Relaxed surfaces of Ir5Ru2 (R-3m)

Miller indices refer to the conventional cell with roughly a = 2.7 Å, c = 46.1 Å. A slab's termination, or an adsorbate's site, needn't be the most stable one. Unless it was free, the lattice is the bulk crystal's, which may come from another functional.

A (0001) slab with O added as an adsorbate (Ir20ORu8), relaxed in r2SCAN with the first 20 atoms held:
29
Lattice="5.4412 0 0 -2.7206 4.7122 0 0 0 27.5181" pbc="T T F"
Ir 0 0 6.008
Ir 2.721 0 6.008
Ir -1.36 2.356 6.008
Ir 1.36 2.356 6.008
Ru 1.36 0.785 8.112
Ru 4.081 0.785 8.112
Ru 0 3.141 8.112
Ru 2.721 3.141 8.112
Ir 0 0 10.294
Ir 2.721 0 10.294
Ir -1.36 2.356 10.294
Ir 1.36 2.356 10.294
Ru 0 1.571 12.487
Ru 2.721 1.571 12.487
Ru -1.36 3.927 12.487
Ru 1.36 3.927 12.487
Ir 0 0 14.628
Ir 2.721 0 14.628
Ir -1.36 2.356 14.628
Ir 1.36 2.356 14.628
Ir 0 1.57 16.846
Ir 2.72 1.57 16.846
Ir -1.36 3.927 16.846
Ir 1.36 3.927 16.868
Ir -1.36 2.356 19.011
Ir 1.36 2.413 19.089
Ir 0.05 4.683 19.089
Ir 2.671 4.683 19.089
O 1.36 0.785 20.313

A (0001) slab with O added as an adsorbate (Ir20ORu8), relaxed in r2SCAN with the first 20 atoms held:
29
Lattice="5.4412 0 0 -2.7206 4.7122 0 0 0 27.5181" pbc="T T F"
Ir 0 0 6.008
Ir 2.721 0 6.008
Ir -1.36 2.356 6.008
Ir 1.36 2.356 6.008
Ru 1.36 0.785 8.112
Ru 4.081 0.785 8.112
Ru 0 3.141 8.112
Ru 2.721 3.141 8.112
Ir 0 0 10.294
Ir 2.721 0 10.294
Ir -1.36 2.356 10.294
Ir 1.36 2.356 10.294
Ru 0 1.571 12.487
Ru 2.721 1.571 12.487
Ru -1.36 3.927 12.487
Ru 1.36 3.927 12.487
Ir 0 0 14.628
Ir 2.721 0 14.628
Ir -1.36 2.356 14.628
Ir 1.36 2.356 14.628
Ir 0.001 1.57 16.837
Ir 2.719 1.57 16.837
Ir -1.36 3.928 16.837
Ir 1.36 3.927 16.829
Ir -1.36 2.356 18.989
Ir 0.046 0.026 19.094
Ir 2.675 0.026 19.094
Ir 1.36 2.303 19.094
O 1.36 3.927 20.301

A (0001) slab with CO added as an adsorbate (CIr20ORu8), relaxed in r2SCAN with the first 20 atoms held:
30
Lattice="5.4412 0 0 -2.7206 4.7122 0 0 0 27.5181" pbc="T T F"
Ir 0 0 6.008
Ir 2.721 0 6.008
Ir -1.36 2.356 6.008
Ir 1.36 2.356 6.008
Ru 1.36 0.785 8.112
Ru 4.081 0.785 8.112
Ru 0 3.141 8.112
Ru 2.721 3.141 8.112
Ir 0 0 10.294
Ir 2.721 0 10.294
Ir -1.36 2.356 10.294
Ir 1.36 2.356 10.294
Ru 0 1.571 12.487
Ru 2.721 1.571 12.487
Ru -1.36 3.927 12.487
Ru 1.36 3.927 12.487
Ir 0 0 14.628
Ir 2.721 0 14.628
Ir -1.36 2.356 14.628
Ir 1.36 2.356 14.628
Ir 0 1.571 16.859
Ir 2.721 1.57 16.853
Ir -1.36 3.926 16.858
Ir 1.36 3.926 16.858
Ir -1.36 2.356 19.01
Ir 1.36 2.356 19.01
Ir 0 4.711 19.01
Ir 0 0 19.276
C 2.72 4.711 21.104
O 2.721 4.711 22.251

A (0001) slab with CO added as an adsorbate (CIr20ORu8), relaxed in r2SCAN with the first 20 atoms held:
30
Lattice="5.4412 0 0 -2.7206 4.7122 0 0 0 27.5181" pbc="T T F"
Ir 0 0 6.007
Ir 2.721 0 6.007
Ir -1.36 2.356 6.007
Ir 1.36 2.356 6.007
Ir 0 1.571 8.175
Ir 2.721 1.571 8.175
Ir -1.36 3.927 8.175
Ir 1.36 3.927 8.175
Ir 0 0 10.39
Ir 2.721 0 10.39
Ir -1.36 2.356 10.39
Ir 1.36 2.356 10.39
Ru 0 1.571 12.532
Ru 2.721 1.571 12.532
Ru -1.36 3.927 12.532
Ru 1.36 3.927 12.532
Ir 0 0 14.724
Ir 2.721 0 14.724
Ir -1.36 2.356 14.724
Ir 1.36 2.356 14.724
Ru 1.378 0.795 16.917
Ru 4.064 0.795 16.917
Ru 0 3.142 16.91
Ru 2.721 3.122 16.917
Ir 2.722 0 19.017
Ir -1.36 2.355 19.016
Ir 1.361 2.355 19.017
Ir -2.72 4.712 19.193
C -2.716 4.708 21.049
O -2.711 4.703 22.196
